Relaxed point defects in Al7C3N3 (P63mc)

Each is one defect in a periodic cell, named by the atoms that it adds and removes. Nearby atoms may have rearranged, and its site needn't be the most stable one. Unless it was free, the lattice is the bulk crystal's, which may come from another functional.

One interstitial F atom (Al98C42FN42), relaxed in r2SCAN with the lattice free:
183
Lattice="6.4694 5.6027 0 1.6174 -8.404 0 0 0 -31.9094" pbc="T T T"
Al 3.241 -5.599 -31.82
Al 1.62 -2.798 -31.817
Al 4.849 -2.8 -31.817
Al 3.237 -0.003 -31.817
Al 6.465 0.005 -31.82
Al 4.853 2.802 -31.818
Al 6.469 5.597 -31.82
C 3.237 -5.602 -29.899
C 1.618 -2.801 -29.895
C 4.853 -2.801 -29.895
C 0 -0.001 -29.899
C 3.235 0 -29.895
C 6.469 0.002 -29.899
C 4.853 2.802 -29.896
Al 1.618 -6.536 -29.511
Al 3.235 -3.734 -29.506
Al 6.469 -3.735 -29.506
Al 1.618 -0.933 -29.506
Al 4.853 -0.933 -29.506
Al 3.236 1.868 -29.506
Al 6.47 1.869 -29.506
Al 3.235 -5.602 -27.674
Al 1.618 -2.801 -27.674
Al 4.853 -2.801 -27.674
Al 0 0.001 -27.674
Al 3.236 0.001 -27.674
Al 6.47 0.001 -27.674
Al 4.853 2.802 -27.673
C 1.618 -6.536 -27.325
C 3.235 -3.735 -27.323
C 6.47 -3.734 -27.323
C 1.618 -0.933 -27.323
C 4.853 -0.933 -27.323
C 3.235 1.868 -27.323
C 6.47 1.868 -27.323
Al 1.618 -6.536 -25.381
Al 3.235 -3.735 -25.38
Al 6.47 -3.734 -25.38
Al 1.618 -0.933 -25.38
Al 4.853 -0.933 -25.38
Al 3.235 1.868 -25.38
Al 6.47 1.868 -25.38
N 3.235 -5.602 -24.703
N 1.618 -2.801 -24.703
N 4.853 -2.801 -24.703
N 0.001 0.001 -24.703
N 3.235 0.001 -24.703
N 6.47 0.001 -24.703
N 4.853 2.802 -24.703
Al 3.235 -5.602 -22.869
Al 1.618 -2.801 -22.869
Al 4.853 -2.801 -22.869
Al 0.001 0.001 -22.869
Al 3.235 0.001 -22.869
Al 6.47 0.001 -22.869
Al 4.853 2.802 -22.869
N 1.618 -6.536 -22.212
N 3.235 -3.735 -22.212
N 6.47 -3.734 -22.212
N 1.618 -0.933 -22.212
N 4.853 -0.933 -22.212
N 3.235 1.868 -22.212
N 6.47 1.868 -22.212
Al 1.618 -6.536 -20.378
Al 3.235 -3.735 -20.378
Al 6.47 -3.734 -20.378
Al 1.618 -0.933 -20.378
Al 4.853 -0.933 -20.378
Al 3.235 1.868 -20.378
Al 6.47 1.868 -20.378
C 3.235 -5.602 -19.421
C 1.618 -2.801 -19.421
C 4.853 -2.801 -19.421
C 0.001 0.001 -19.421
C 3.235 0.001 -19.421
C 6.47 0.001 -19.421
C 4.853 2.802 -19.421
Al 1.618 -4.668 -18.405
Al 4.853 -4.668 -18.405
Al 3.235 -1.867 -18.405
Al 6.47 -1.867 -18.405
Al 1.618 0.934 -18.405
Al 4.853 0.934 -18.405
Al 6.47 3.736 -18.405
N 1.618 -4.668 -16.6
N 4.852 -4.669 -16.6
N 3.235 -1.867 -16.6
N 6.47 -1.867 -16.6
N 1.618 0.934 -16.6
N 4.853 0.934 -16.6
N 6.47 3.736 -16.6
Al 3.235 -5.602 -15.872
Al 1.618 -2.801 -15.872
Al 4.853 -2.801 -15.872
Al 0.001 0.001 -15.872
Al 3.235 0.001 -15.872
Al 6.471 0 -15.872
Al 4.853 2.802 -15.873
C 1.618 -8.402 -13.961
C 3.234 -5.603 -13.961
C 1.617 -2.8 -13.962
C 4.853 -2.802 -13.962
C 3.236 0.001 -13.962
C 6.471 0 -13.961
C 4.853 2.802 -13.962
Al 1.618 -4.668 -13.554
Al 4.852 -4.669 -13.555
Al 3.235 -1.867 -13.553
Al 6.469 -1.867 -13.554
Al 1.619 0.934 -13.554
Al 4.854 0.934 -13.555
Al 6.47 3.737 -13.555
Al 1.617 -8.402 -11.714
Al 3.234 -5.603 -11.714
Al 1.616 -2.8 -11.717
Al 4.853 -2.803 -11.717
Al 3.237 0.002 -11.717
Al 6.472 0 -11.714
Al 4.853 2.802 -11.724
C 1.619 -4.667 -11.383
C 4.853 -4.671 -11.388
C 3.235 -1.867 -11.395
C 6.468 -1.867 -11.383
C 1.619 0.933 -11.383
C 4.855 0.936 -11.388
C 6.467 3.737 -11.388
Al 1.619 -4.66 -9.428
Al 4.853 -4.672 -9.436
Al 3.235 -1.867 -9.444
Al 6.463 -1.87 -9.428
Al 1.624 0.93 -9.428
Al 4.855 0.936 -9.436
Al 6.467 3.737 -9.436
N 3.237 -5.604 -8.776
N 1.615 -2.78 -8.782
N 4.837 -2.814 -8.782
N 8.085 -2.801 -8.776
N 3.255 -0.007 -8.782
N 6.471 0.003 -8.776
N 4.853 2.802 -8.757
Al 3.244 -5.603 -6.935
Al 1.616 -2.771 -6.935
Al 4.828 -2.817 -6.935
Al 3.262 -0.012 -6.935
Al 6.467 0.008 -6.935
Al 4.853 2.802 -6.909
Al 6.465 5.597 -6.935
N 4.845 -4.681 -6.257
N 1.62 -4.58 -6.316
N 3.235 -1.867 -6.27
N 6.392 -1.909 -6.316
N 1.693 0.888 -6.316
N 4.867 0.934 -6.257
N 6.463 3.748 -6.257
F 1.618 -6.536 -4.939
Al 1.622 -4.714 -4.451
Al 6.507 -1.841 -4.451
Al 1.577 0.954 -4.451
Al 4.85 -4.663 -4.41
Al 3.235 -1.867 -4.427
Al 4.849 0.929 -4.41
Al 6.476 3.735 -4.41
C 1.625 -2.812 -3.46
C 4.859 -2.789 -3.46
C 3.222 0 -3.46
C 4.853 2.802 -3.463
C 3.292 -5.57 -3.365
C 6.414 0.034 -3.365
C 6.469 5.538 -3.365
Al 1.618 -6.536 -2.409
Al 3.246 -3.734 -2.436
Al 6.477 -3.736 -2.437
Al 1.613 -0.942 -2.436
Al 4.847 -0.924 -2.436
Al 3.233 1.875 -2.437
Al 6.465 1.863 -2.437
N 1.618 -6.536 -0.605
N 3.233 -3.727 -0.619
N 6.458 -3.738 -0.621
N 1.626 -0.935 -0.619
N 4.847 -0.939 -0.619
N 3.244 1.86 -0.621
N 6.473 1.88 -0.621
